Relaxed point defects in ScTiSi (P4/nmm)

Each is one defect in a periodic cell, named by the atoms that it adds and removes. Nearby atoms may have rearranged, and its site needn't be the most stable one. Unless it was free, the lattice is the bulk crystal's, which may come from another functional.

One Sc vacancy (Sc15Si16Ti16, net moment 11.6 μB), relaxed in r2SCAN:
47
Lattice="0 -7.7672 7.2411 -7.7672 0 7.2411 -15.5344 -15.5344 14.4823" pbc="T T T"
Si -1.002 -1.002 1.849
Sc -4.88 -4.88 4.705
Sc -0.965 -4.861 4.726
Sc -4.861 -0.965 4.726
Si -2.913 -2.913 5.364
Ti -4.848 -6.796 7.248
Ti -6.796 -4.848 7.248
Ti -2.914 -4.845 7.231
Ti -4.845 -2.914 7.231
Si -8.737 -8.737 9.098
Si -4.856 -8.737 9.098
Si -8.737 -4.856 9.098
Sc -6.796 -6.796 9.79
Sc -8.712 -12.648 11.946
Sc -12.648 -8.712 11.946
Sc -12.628 -12.628 11.967
Sc -8.732 -8.732 11.967
Si -10.68 -10.68 12.605
Si -6.796 -10.684 12.609
Si -10.684 -6.796 12.609
Ti -12.593 -14.564 14.518
Ti -8.745 -14.564 14.489
Ti -14.564 -12.593 14.518
Ti -10.678 -12.613 14.472
Ti -12.613 -10.678 14.472
Ti -8.747 -10.682 14.472
Ti -14.564 -8.745 14.489
Ti -10.682 -8.747 14.472
Si -12.591 -16.536 16.332
Si -16.536 -12.591 16.332
Si -12.591 -12.591 16.332
Sc -10.664 -14.564 16.986
Sc -14.564 -10.664 16.986
Sc -10.68 -10.68 16.99
Sc -16.479 -16.479 19.187
Si -14.564 -18.443 19.851
Si -18.443 -14.564 19.851
Si -14.564 -14.564 19.927
Ti -16.514 -18.445 21.713
Ti -18.445 -16.514 21.713
Ti -16.534 -22.331 21.759
Ti -22.331 -16.534 21.759
Si -20.39 -20.39 23.58
Sc -18.463 -22.331 24.228
Sc -22.331 -18.463 24.228
Sc -18.447 -18.447 24.231
Si -22.331 -22.331 27.177

One Ti vacancy (Sc16Si16Ti15, net moment 8.9 μB), relaxed in r2SCAN:
47
Lattice="0 -7.7672 7.2411 -7.7672 0 7.2411 -15.5344 -15.5344 14.4823" pbc="T T T"
Sc -4.855 -4.848 4.724
Sc -0.978 -4.845 4.723
Sc -4.855 -0.921 4.734
Si -2.925 -2.883 5.405
Ti -4.855 -6.796 7.241
Ti -0.973 -6.796 7.227
Ti -6.792 -4.858 7.241
Ti -2.917 -4.858 7.241
Si -8.768 -8.726 9.077
Si -4.855 -8.737 9.106
Si -8.768 -4.867 9.077
Sc -6.803 -6.796 9.759
Sc -12.622 -12.672 11.976
Sc -8.731 -12.612 11.964
Sc -12.622 -8.744 11.965
Sc -8.745 -8.748 11.964
Si -10.692 -10.71 12.646
Si -6.784 -10.65 12.646
Si -10.681 -6.796 12.617
Si -6.852 -6.796 12.576
Ti -8.736 -14.564 14.468
Ti -14.476 -12.709 14.482
Ti -10.767 -12.709 14.482
Ti -12.622 -10.677 14.496
Ti -8.738 -10.68 14.482
Ti -14.56 -8.734 14.482
Ti -10.684 -8.734 14.482
Si -16.476 -16.493 16.319
Si -16.476 -12.634 16.319
Si -12.622 -16.561 16.388
Si -12.622 -12.566 16.388
Sc -14.513 -14.564 16.989
Sc -10.73 -14.564 16.989
Sc -14.573 -10.673 17
Sc -10.671 -10.673 17
Sc -16.499 -16.515 19.206
Si -18.391 -14.564 19.818
Si -14.552 -18.477 19.887
Si -14.562 -14.564 19.859
Ti -20.389 -18.45 21.737
Ti -16.505 -18.447 21.723
Ti -22.243 -16.418 21.723
Ti -18.535 -16.418 21.723
Si -20.389 -20.39 23.588
Sc -18.441 -22.331 24.241
Sc -22.34 -18.454 24.241
Sc -18.438 -18.454 24.241

One Si vacancy (Sc16Si15Ti16, net moment 7.4 μB), relaxed in r2SCAN:
47
Lattice="0 -7.7672 7.2411 -7.7672 0 7.2411 -15.5344 -15.5344 14.4823" pbc="T T T"
Sc -4.806 -4.806 4.713
Sc -0.978 -4.847 4.725
Sc -4.847 -0.978 4.725
Si -2.913 -2.913 5.4
Ti -0.971 -6.796 7.239
Ti -2.921 -4.861 7.246
Ti -4.861 -2.921 7.246
Ti -6.796 -0.971 7.239
Ti -4.868 -6.796 7.25
Ti -6.796 -4.868 7.25
Si -8.732 -8.732 9.104
Si -4.861 -8.732 9.104
Si -8.732 -4.861 9.104
Sc -6.796 -6.796 9.749
Sc -12.614 -12.614 11.966
Sc -8.786 -12.574 11.954
Sc -12.574 -8.786 11.954
Sc -8.746 -8.746 11.966
Si -10.68 -10.68 12.642
Si -6.796 -10.713 12.618
Si -10.713 -6.796 12.618
Si -6.796 -6.796 12.615
Ti -12.622 -14.564 14.48
Ti -8.724 -14.564 14.491
Ti -14.564 -12.622 14.48
Ti -10.672 -12.628 14.487
Ti -12.628 -10.672 14.487
Ti -8.732 -10.688 14.487
Ti -14.564 -8.724 14.491
Ti -10.688 -8.732 14.487
Si -16.504 -16.504 16.335
Si -12.623 -16.504 16.335
Si -16.504 -12.623 16.335
Si -12.623 -12.623 16.335
Sc -14.564 -14.564 17.009
Sc -10.697 -14.564 17.009
Sc -14.564 -10.697 17.009
Sc -10.68 -10.68 17
Sc -16.553 -16.553 19.195
Si -14.564 -18.414 19.859
Si -18.414 -14.564 19.859
Ti -16.499 -18.439 21.729
Ti -18.439 -16.499 21.729
Si -20.396 -20.396 23.587
Sc -18.43 -22.331 24.25
Sc -22.331 -18.43 24.25
Sc -18.447 -18.447 24.242
